Relaxed structures from a DFT study of an O vacancy near the interface of amorphous Al2O3 on amorphous InGaZnO4

They can include metastable forms and reference structures, such as a clean host or a free molecule. Learned potentials proposed many of the starting structures, and made any amorphous part.

A periodic cell (Al104Ga40In40O315Zn40, charge +2), relaxed in HSE06:
539
Lattice="11 11 0 -11 11 0 0 0 25.6374" pbc="T T T"
O 7.509 9.584 0.088
O 0.519 20.971 0.124
O -3.394 9.427 0.241
Ga -2.662 3.726 0.257
O 0.273 9.908 0.29
In 2.604 3.908 0.456
In 9.477 9.663 0.463
Zn -4.058 11.209 0.504
In 2.629 14.938 0.53
Ga -2.575 15.186 0.495
Zn 6.781 11.277 0.599
Zn -7.366 11.567 0.642
O -5.247 7.186 0.66
O 5.72 7.249 0.72
Zn 3.52 11.532 0.669
O -1.97 5.295 1.013
In -7.351 7.53 1.046
In 3.578 7.514 1.035
Ga -5.285 5.301 1.066
In 0.002 6.102 1.143
O 1.393 7.698 1.107
In -1.577 9.041 1.099
O -5.232 14.208 1.131
Ga -5.353 16.318 1.127
O 1.468 18.738 1.147
O 3.797 5.409 1.213
O 5.797 14.23 1.175
In 0.142 17.181 1.157
O 3.867 16.423 1.309
O -7.598 9.749 1.419
O -1.846 16.694 1.464
O -1.933 2.65 1.577
Zn -0.028 2.833 1.619
O 3.357 9.803 1.579
O -7.979 13.174 1.647
O 0.398 0.903 1.694
O 3.059 13.183 1.667
Zn 0.014 13.898 1.665
O -1.911 13.973 1.68
Zn 1.494 9.581 1.839
O 0.344 11.985 1.782
Zn -9.451 9.66 1.879
O -5.283 11.359 2.043
O 0.928 4.393 2.18
O 1.037 15.473 2.166
O 8.898 10.456 2.343
O 5.8 11.266 2.311
O -1.345 7.46 2.543
Ga -5.131 13.106 2.539
O -2.107 10.459 2.622
Ga 5.772 13.091 2.554
O -4.587 5.58 2.873
Zn -2.512 5.693 2.857
O -4.745 16.424 2.915
O 4.267 7.661 3.042
O -6.615 7.807 3.101
In -6.409 9.957 3.12
Ga 10.422 11.166 3.082
Ga -0.544 11.224 3.177
Ga -8.128 12.929 3.44
Zn -1.841 16.86 3.416
Zn -2.151 2.794 3.492
O 0.478 9.646 3.515
In 4.288 9.809 3.465
Ga 2.807 12.996 3.463
O 0.486 20.686 3.495
O 1.114 6.647 3.641
Zn -2.159 13.747 3.571
O 0.173 17.564 3.579
O -3.802 12.877 3.784
O 7.15 13.008 3.776
Ga 1.39 4.792 3.93
Ga -0.205 7.881 3.938
O -6.37 13.54 3.9
O 4.58 13.638 3.885
In 7.379 10.85 4.006
O -7.916 11.169 3.961
Zn 5.05 15.616 3.959
Ga 1.262 15.892 3.971
In 6.09 7.2 4.092
O 2.918 11.308 4.131
Zn -6.01 15.552 4.076
O -1.72 4.512 4.211
O -4.743 9.398 4.177
Zn 2.909 7.051 4.251
In -4.811 7.365 4.273
O 6.11 9.253 4.273
O -0.893 1.406 4.387
O 1.688 2.888 4.44
In -3.361 10.889 4.358
O 1.567 13.988 4.381
O 3.15 16.079 4.398
Zn 3.35 17.94 4.421
Ga 0.462 19.145 4.504
O 3.214 5.115 4.588
O -0.937 12.319 4.594
O -1.526 15.247 4.579
O -2.953 17.747 4.845
Zn 1.671 10.092 5.047
O 3.048 8.762 5.13
O 2.236 19.3 5.138
O -3.127 6.843 5.255
O 8.743 10.005 5.372
Zn -8.767 10.268 5.379
Ga 5.678 13.332 5.492
Ga -5.462 13.235 5.601
Zn -0.046 13.99 5.631
O -4.838 14.995 5.604
O 6.141 15.148 5.552
Zn 0.006 3.021 5.677
O -0.32 8.058 5.72
O 0.825 4.878 5.788
O -6.17 6.851 5.945
O -2.259 10.124 5.949
O 6.519 11.771 5.85
O 0.914 16.016 5.881
In -2.674 4.862 6.001
O -4.593 11.7 5.973
In -2.852 15.86 6.036
O 5.239 6.775 6.056
O -0.323 19.231 6.151
In 9.683 11.559 6.344
In 2.724 14.93 6.3
In 2.702 3.973 6.366
In -2.429 19.181 6.467
O -7.069 13.193 6.605
O 4.093 13.246 6.555
O -1.632 2.677 6.702
Zn 0.354 6.493 6.72
O -10.248 10.773 6.71
In -2.203 8.132 6.75
O 0.96 10.666 6.771
In 4.031 8.23 6.886
In -1.033 11.505 6.872
Zn 0.178 17.432 6.949
O -7.475 10.139 7.011
In -7.447 8.008 7.059
Zn 2.707 11.885 7.101
O -1.321 13.592 7.145
O 1.395 13.515 7.157
O 1.239 2.664 7.298
O 4.202 10.331 7.276
Zn -8.684 12.025 7.315
Zn 5.612 16.331 7.322
O -1.479 6.149 7.393
Zn -5.407 16.371 7.433
O -1.736 17.266 7.359
O 1.853 7.588 7.574
In 6.375 10.803 7.635
O 7.032 8.778 7.739
In -4.29 10.746 7.74
O -3.616 4.467 7.832
O 1.603 18.553 7.831
Ga 0.654 20.228 7.818
O 3.957 4.434 7.946
O -3.9 8.709 7.868
Ga 0.918 9.177 7.905
O -3.635 15.425 7.89
O 3.94 15.46 7.892
O 8.467 11.429 8.079
In 8.07 13.552 8.446
O -0.791 8.832 8.482
O -2.454 11.429 8.478
Ga -6.615 13.678 8.521
Ga 4.393 13.702 8.518
O -4.932 12.888 8.578
O 6.068 12.87 8.619
In -2.936 13.582 8.627
In 0.233 14.051 8.83
O -0.928 20.096 8.794
Ga -7.199 10.223 8.935
Zn -2.42 5.493 9.02
O 4.242 8.273 8.998
O -6.852 8.359 9.017
In 0.286 3.088 9.095
O -7.715 12.118 9.068
O 3.343 12.129 9.063
Zn -2.536 16.565 9.071
O -5.216 6.15 9.188
Ga 3.909 10.164 9.155
O 5.909 6.093 9.317
O -9.128 9.744 9.307
O 2.015 9.71 9.351
O -0.008 12.044 9.407
O -1.595 3.742 9.613
Zn 2.311 7.523 9.55
In 6.318 8.138 9.635
O -5.388 10.423 9.585
O 0.005 1.127 9.67
In -4.772 8.136 9.653
O -1.554 14.869 9.688
O 5.727 10.344 9.757
Zn 2.119 18.747 9.793
In 9.396 10.911 9.933
O 1.613 14.948 10.049
O 1.8 3.974 10.076
Ga -1 7.903 10.095
Zn 1.697 11.498 10.065
O -2.66 7.026 10.215
Zn -9.331 11.383 10.271
O 4.456 14.472 10.313
Ga 4.642 16.331 10.341
O -2.73 18.119 10.278
Ga -1.066 18.966 10.3
O 0.518 6.935 10.405
O -6.453 14.398 10.358
Ga 4.737 5.267 10.45
In -1.554 11.23 10.506
Zn 6.15 12.194 10.526
Zn -4.979 12.251 10.493
O 8.094 12.456 10.558
O 0.406 17.962 10.56
O -3.05 12.711 10.698
O 3.255 6.423 10.806
O 3.167 17.462 10.793
Ga 2.838 14.06 11.176
Ga 2.928 3.023 11.254
O -1.238 9.347 11.284
O -1.28 20.449 11.424
In 1.288 5.395 11.644
O -8.814 12.437 11.745
O 2.159 12.435 11.653
In 1.163 16.349 11.687
In -1.856 2.783 11.763
In -1.866 14.059 11.759
Zn -3.435 6.26 11.95
O -5.149 8.533 11.917
O -7.689 9.357 11.88
O 3.414 9.368 11.864
O -5.565 5.955 11.986
Ga -6.801 7.532 11.996
Ga 4.254 7.53 12.024
O 5.921 8.483 12.013
O -0.073 3.72 12.136
O 5.451 5.932 12.089
Zn -3.5 17.396 12.06
O -5.762 12.205 12.233
O 5.277 12.229 12.219
O -0.059 14.699 12.345
O -2.865 4.513 12.401
Zn -6.097 10.343 12.451
Zn 5.002 10.345 12.451
O -0.88 12.023 12.477
O 2.821 15.254 12.546
O -2.888 15.666 12.497
O 2.901 4.271 12.559
O -0.846 1.155 12.886
Ga 0.917 12.257 12.975
Ga 0.979 1.314 13.129
Ga -1.196 8.896 13.086
O -2.725 7.77 13.188
Ga -1.208 20.008 13.223
Ga 2.284 9.111 13.323
O -2.689 18.81 13.309
O 0.549 8.25 13.417
Ga -8.741 9.104 13.389
Zn 4.356 15.92 13.426
Zn 4.385 4.904 13.524
O 3.258 7.363 13.534
O 3.268 18.344 13.541
O 0.53 19.304 13.517
O 0.621 5.586 13.671
Ga -4.333 8.451 13.742
Ga -5.011 13.013 13.67
Ga 5.944 13.059 13.684
O -3.147 13.2 13.742
O 0.552 16.643 13.715
Ga 6.699 8.489 13.84
O 7.799 13.206 13.792
Al -0.005 3.987 13.893
O -9.423 10.792 13.941
O 1.497 10.75 13.871
O -5.097 14.803 14.037
O 5.882 14.866 14.004
Al -3.233 4.075 14.069
O -4.765 10.2 14.063
O 6.242 10.235 14.106
Al 0.041 15.016 14.143
Al -3.265 15.11 14.124
O 1.038 2.656 14.351
O 0.802 13.403 14.364
O -1.48 9.981 14.541
Al 0.66 6.971 14.665
O 9.504 9.974 14.731
Al 0.621 18.006 14.742
O -1.514 3.862 14.841
In -1.672 12.096 14.788
In 9.305 12.088 14.86
O -1.598 14.825 14.9
O -3.517 5.588 15.037
O -7.864 9.242 15.123
O 3.096 9.262 15.098
O -3.546 16.63 15.093
O -5.254 7.607 15.204
Al -7.342 7.509 15.344
Al 3.646 7.548 15.35
O 5.735 7.661 15.27
O 4.153 5.742 15.379
O -5.647 12.467 15.365
O 5.308 12.486 15.364
O 4.132 16.693 15.36
O -0.807 7.257 15.573
Al 1.917 10.456 15.624
Al -8.995 10.486 15.672
Al -4.803 10.939 15.671
Al 6.175 10.98 15.705
Al -5.16 5.685 15.813
O 1.984 6.794 15.763
O 3.053 14.39 15.801
O 1.988 17.778 15.79
O -0.783 18.277 15.751
O 3.104 3.451 15.852
Al -5.165 16.766 15.902
Al -1.169 8.996 16.013
O 0.669 15.255 16.037
Al 1.425 2.58 16.115
Al 2.493 5.09 16.141
Al -2.359 6.508 16.063
Al 1.381 13.513 16.088
Al 2.458 16.041 16.086
Al -2.375 17.546 16.113
O -3.156 11.335 16.2
Al -1.148 20.026 16.235
O -2.803 8.278 16.341
O 7.805 11.364 16.258
O 2.222 11.999 16.305
O -8.706 12.061 16.304
O -0.437 1.914 16.45
O 0.723 4.304 16.378
O 8.168 8.291 16.4
O 0.456 9.676 16.369
Al -6.363 13.798 16.399
Al 4.587 13.78 16.411
O 0.537 20.711 16.367
O -0.507 12.878 16.514
Al -1.127 3.618 16.685
Al -1.219 14.575 16.702
O -5.453 9.753 16.782
O 5.529 9.806 16.833
O -5.233 15.147 16.79
O 5.754 15.109 16.777
Al -4.477 8.222 16.918
Al 6.503 8.273 16.976
O -2.05 5.17 17.201
O 8.1 13.843 17.229
O -2.08 16.162 17.226
O -4.316 6.398 17.341
O -7.035 7.675 17.292
O 3.977 7.716 17.304
O -2.935 13.824 17.283
O -4.348 17.439 17.418
Al -3.7 4.347 17.614
O -8.225 10.226 17.694
O 2.724 10.186 17.711
Al -3.721 15.342 17.665
Al -6.791 9.32 17.837
Al -3.089 12.152 17.771
Al 7.902 12.206 17.803
O 2.609 5.265 17.898
Al 4.191 9.358 17.878
O 4.281 12.944 17.92
O -6.637 12.989 17.928
O 2.505 16.194 17.862
O 1.566 2.578 18.103
Al 0.986 9.588 18.085
Al -8.297 12.123 18.136
Al 2.621 12.06 18.146
O 1.525 13.588 18.051
Al 1.042 20.648 18.059
Al 2.704 17.88 18.291
Al 2.777 6.923 18.37
O -0.848 20.148 18.415
O -0.684 3.522 18.531
Al 1.149 4.359 18.516
O -0.673 14.546 18.51
O 1.374 19.001 18.519
O 1.401 7.969 18.596
O -0.791 9.097 18.58
O -4.5 11.531 18.628
Al -0.126 12.793 18.632
Al -0.083 1.825 18.686
O -4.277 8.492 18.7
O 6.493 11.586 18.676
Al 1.141 15.3 18.669
O 6.727 8.537 18.756
O 0.863 11.211 18.83
O -1.681 11.813 18.762
O 9.34 11.856 18.757
O 0.114 5.779 18.875
O -10.136 11.214 18.86
O 0.143 16.792 18.888
Al -3.79 6.788 19.144
Al -1.528 5.066 19.224
Al -1.536 16.107 19.178
Al -3.783 17.83 19.178
Al -0.298 18.497 19.176
O -3.534 4.765 19.326
Al -0.296 7.453 19.296
O -2.036 17.9 19.274
O -2.058 6.849 19.355
O -3.506 15.793 19.36
Al 5.102 12.542 19.471
Al -5.815 12.556 19.474
O -6.452 9.357 19.621
Al 9.501 10.333 19.62
O 4.558 9.395 19.658
Al -1.509 10.302 19.658
Al -4.615 9.972 19.777
Al 6.388 10.021 19.817
O -7.623 11.949 19.861
O 3.337 11.915 19.89
O 3.411 17.743 19.913
O 3.54 6.779 19.956
O 1.895 4.302 20.298
O -5.075 6.395 20.323
O 6.027 6.435 20.44
O 0.413 12.913 20.422
O 5.964 13.842 20.444
O 1.803 15.219 20.388
O 0.477 1.93 20.483
O -3.003 10.138 20.484
O 8.023 10.2 20.505
O -4.906 13.819 20.486
Al -6.177 7.765 20.703
Al -10.012 11.221 20.727
Al 0.954 11.21 20.716
Al 4.886 7.806 20.764
Al 6.138 15.646 20.774
O -8.886 9.806 20.854
O 2.06 9.78 20.87
Al -7.204 10.542 20.884
O -5.411 11.376 20.855
O 5.574 11.399 20.9
Al -4.757 15.657 20.86
O -1.215 15.845 20.915
O 0.107 18.638 20.907
O -1.211 4.715 20.953
Al 2.992 5.498 21.03
O 0.115 7.481 21.025
Al 3.738 10.501 20.952
Al 2.896 16.471 21.023
O -0.57 10.383 21.101
O -0.534 21.373 21.059
Al 1.358 3.06 21.426
O -4.823 8.782 21.442
O 6.215 8.853 21.483
Al 1.168 13.99 21.521
O 4.427 4.605 21.64
O 4.334 15.603 21.621
Al -0.034 17.009 21.676
Al 1.702 19.205 21.724
Al 0.096 5.779 21.812
Al 1.668 8.191 21.786
Al 6.573 12.712 21.805
Al -4.314 12.677 21.864
O -7.404 8.142 21.998
O 3.639 8.272 22.018
O 1.87 6.309 22.136
Al -3.404 9.597 22.11
Al 7.614 9.672 22.138
O 1.72 17.264 22.084
O 8.257 13.333 22.231
O -3.803 4.851 22.282
Al -2.124 4.177 22.368
O -2.636 13.383 22.378
O -8.252 13.463 22.434
Al -1.941 15.19 22.422
O -3.694 15.866 22.378
O 0.977 11.515 22.524
O 0.511 4.004 22.621
O -10.016 11.467 22.577
O 2.594 13.552 22.574
O -7.136 10.899 22.691
O 3.841 11.003 22.744
O 0.063 14.704 22.681
Al -0.352 21.217 22.837
Al -0.403 10.277 22.888
O -4.029 11.075 22.945
Al -6.805 14.381 22.898
Al 4.103 14.416 22.913
O -1.943 9.085 22.999
O 9.09 9.127 23.002
O 7.003 11.148 23.028
O -1.162 5.926 23.113
O -5.321 13.45 23.121
O 5.583 13.451 23.108
O -1.129 17.035 23.086
Al -8.489 11.878 23.244
O 0.794 19.829 23.238
O 0.758 8.892 23.287
Al 2.434 11.9 23.316
O -5.945 6.388 23.64
Al -6.819 7.851 23.607
Al 4.155 7.906 23.636
Al -5.651 10.762 23.642
Al -4.385 5.734 23.706
O 5.126 6.487 23.677
Al 5.328 10.85 23.703
Al -1.685 7.463 23.755
Al 8.654 12.678 23.85
Al -4.319 16.79 23.764
Al -1.673 18.519 23.784
Al -2.227 12.849 24.032
O -1.67 3.504 24.157
O -3.386 7.138 24.171
O -5.61 9.075 24.21
O 5.328 9.156 24.245
O -3.359 18.233 24.215
Al 0.107 3.96 24.296
O 9.936 11.441 24.293
O -0.976 11.58 24.256
Al 0.112 14.896 24.395
O -1.698 14.679 24.465
O 2.821 8.041 24.746
O -6.894 14.467 24.662
O 4.057 14.518 24.685
O 2.866 18.979 24.735
O -8.738 11.674 24.919
Al 1.038 8.404 25.011
O 2.121 11.522 24.966
Al -5.278 13.536 25.016
Al 5.7 13.69 24.998
Al 1.136 19.41 24.975
O -4.287 4.591 25.103
O -5.829 11.761 25.085
O 1.028 5.125 25.214
O -0.722 7.669 25.235
Al -4.402 8.194 25.171
Al 6.528 8.233 25.186
O 5.142 11.854 25.181
O -3.525 12.867 25.203
O 7.472 12.973 25.157
O 1.046 16.133 25.192
O 0.577 2.595 25.316
O -4.134 15.828 25.298
O -0.705 18.805 25.26
O 0.622 13.571 25.414
Al 0.589 0.806 25.476
Al 0.435 11.732 25.546
